Relaxed structures: Fm-3m KI(110) on Pnma ScAlO3(100)

1 cell of KI(110) on 1 of ScAlO3(100), with [1-10] along [001]; the film is strained by +2.4% and −0.7% in the plane and +0.2% along its normal. The learned potential PET-MAD placed the film on the substrate, for up to three pairs of terminations. DFT then relaxed up to 6 Å on each side of the interface, with the rest of the substrate held and the rest of the film rigid, and the same atoms of each slab alone.

The interface (14 Al, 8 I, 8 K, 42 O and 14 Sc atoms), relaxed in r2SCAN+rVV10:
86
Lattice="4.9255 0 0 0 7.1831 0 0 0 50.4" pbc="T T F"
O 3.264 0.16 6.766
O 3.263 3.433 6.765
O 0.538 1.796 7.297
Sc 2.614 5.389 7.365
Al 4.822 0.117 7.717
Al 4.822 3.475 7.716
O 4.576 5.387 7.689
Sc 2.485 1.797 7.768
O 1.48 4.022 8.602
O 1.48 6.753 8.603
O 4.004 0.423 9.285
O 4.003 3.168 9.284
Sc 0.152 5.387 9.852
O 1.853 1.795 9.95
Al 2.45 0.029 10.205
Al 2.449 3.563 10.205
O 3.044 5.386 10.379
Sc 4.826 1.796 10.613
O 0.958 4.037 11.248
O 0.96 6.739 11.249
O 3.404 0.435 11.813
O 3.404 3.157 11.813
Sc 2.359 5.387 12.466
O 0.585 1.796 12.607
Al 0 0 12.831
Al 0 3.592 12.831
O 4.34 5.387 13.056
Sc 2.567 1.796 13.197
O 1.522 4.026 13.849
O 1.522 6.748 13.849
O 3.984 0.435 14.425
O 3.984 3.157 14.425
Sc 0.104 5.387 15.078
O 1.878 1.796 15.218
Al 2.463 0 15.443
Al 2.463 3.592 15.443
O 3.048 5.387 15.668
Sc 4.822 1.796 15.808
O 0.941 4.026 16.461
O 0.941 6.748 16.461
O 3.404 0.435 17.037
O 3.404 3.157 17.037
Sc 2.359 5.387 17.69
O 0.585 1.796 17.83
Al 0 0 18.055
Al 0 3.592 18.055
O 4.34 5.387 18.28
Sc 2.567 1.796 18.42
O 1.522 4.026 19.073
O 1.522 6.748 19.073
O 3.973 0.437 19.653
O 3.973 3.155 19.653
Sc 0.096 5.387 20.262
O 1.886 1.796 20.478
Al 2.471 3.611 20.692
Al 2.471 7.164 20.692
O 3.071 5.387 20.946
Sc 4.802 1.796 21.025
O 0.915 4.029 21.606
O 0.915 6.746 21.606
O 3.412 0.437 22.332
O 3.412 3.154 22.332
O 0.455 1.796 23.067
Sc 2.397 5.387 23.071
Al 0.076 3.686 23.16
Al 0.076 7.089 23.16
O 4.34 5.387 23.607
Sc 2.343 1.796 23.67
O 1.577 3.818 24.167
O 1.577 6.957 24.167
K 0.327 5.386 26.126
I 4.043 1.795 26.156
K 1.974 1.792 28.815
I 2.313 5.384 28.837
I 4.61 1.792 31.306
K 4.61 5.384 31.306
K 2.147 1.792 33.791
I 2.147 5.384 33.791
I 4.61 1.792 36.276
K 4.61 5.384 36.276
K 2.147 1.792 38.761
I 2.147 5.384 38.761
I 4.609 1.793 41.245
K 4.613 5.386 41.286
K 2.148 1.789 43.596
I 2.151 5.384 43.702

The strained slab of Fm-3m KI(110) alone (8 I and 8 K atoms), relaxed in r2SCAN+rVV10:
16
Lattice="4.9255 0 0 0 7.1831 0 0 0 30.72" pbc="T T F"
I 4.587 1.792 6.693
K 4.587 5.379 6.798
K 2.123 1.79 9.107
I 2.122 5.383 9.149
I 4.585 1.791 11.632
K 4.585 5.383 11.632
K 2.122 1.791 14.117
I 2.122 5.383 14.117
I 4.585 1.791 16.602
K 4.585 5.383 16.602
K 2.122 1.791 19.087
I 2.122 5.383 19.087
I 4.584 1.792 21.57
K 4.588 5.385 21.611
K 2.122 1.788 23.921
I 2.126 5.383 24.027
